CaYSbS (P4/mmm)

This crystal was modelled from CaYAsS (P4/mmm; itself a randomly generated crystal) by replacing As by Sb.

Method
PBEsol: plane-wave DFT (Quantum ESPRESSO), gave the structure
SevenNet-0: machine-learned potential, relaxed for itself
r2SCAN: meta-GGA DFT (VASP), relaxed for itself

Computing times, on virtual CPUs of a shared server
Method | k-points | One run
PBEsol (Quantum ESPRESSO) | 10×10×7 | 2.4 min on 1 CPU
r2SCAN (VASP) | 10×10×7 | not given
SevenNet-0 | n/a | under 1 s on 1 CPU
One run is the wall time to compute the 4-atom cell from scratch, at fixed geometry with those k-points, plus any analysis of its bands, orbitals and charges, which differs between methods.

The density of states is a broadened average over interpolated bands, and can be 20% or more from the value at the Fermi level itself. The formation energy's elemental references include the S8 molecule.

Structure
data_CaYSbS
_symmetry_space_group_name_H-M 'P4/mmm'
_symmetry_Int_Tables_number 123
_cell_length_a 4.199
_cell_length_b 4.199
_cell_length_c 5.902
_cell_angle_alpha 90
_cell_angle_beta 90
_cell_angle_gamma 90
loop_
_atom_site_label
_atom_site_fract_x
_atom_site_fract_y
_atom_site_fract_z
S1 0 0 0.5
Ca1 0.5 0.5 0.5
Sb1 0.5 0.5 0
Y1 0 0 0

Properties
Formation energy (eV/atom): PBEsol gives −1.598, SevenNet-0 gives −1.509, r2SCAN gives −1.814
Volume per atom (Å³): PBEsol gives 26.02, SevenNet-0 gives 27.57, r2SCAN gives 27.19
Bulk modulus (GPa): PBEsol gives 61, SevenNet-0 gives 52
Density of states at E_F (states/eV per atom): PBEsol gives 0.05, r2SCAN gives 0.02
Shear modulus (GPa): PBEsol gives 39, SevenNet-0 gives 25
Highest phonon at Γ (cm⁻¹): SevenNet-0 gives 214

It has no band gap in PBEsol, and the states at the Fermi level are mainly Y d and Sb p.

Stability
At 0 K, PBEsol in the program VASP finds no imaginary vibration at the zone centre, though SevenNet-0 finds it unstable, with imaginary vibration at the zone centre (down to 72i cm⁻¹).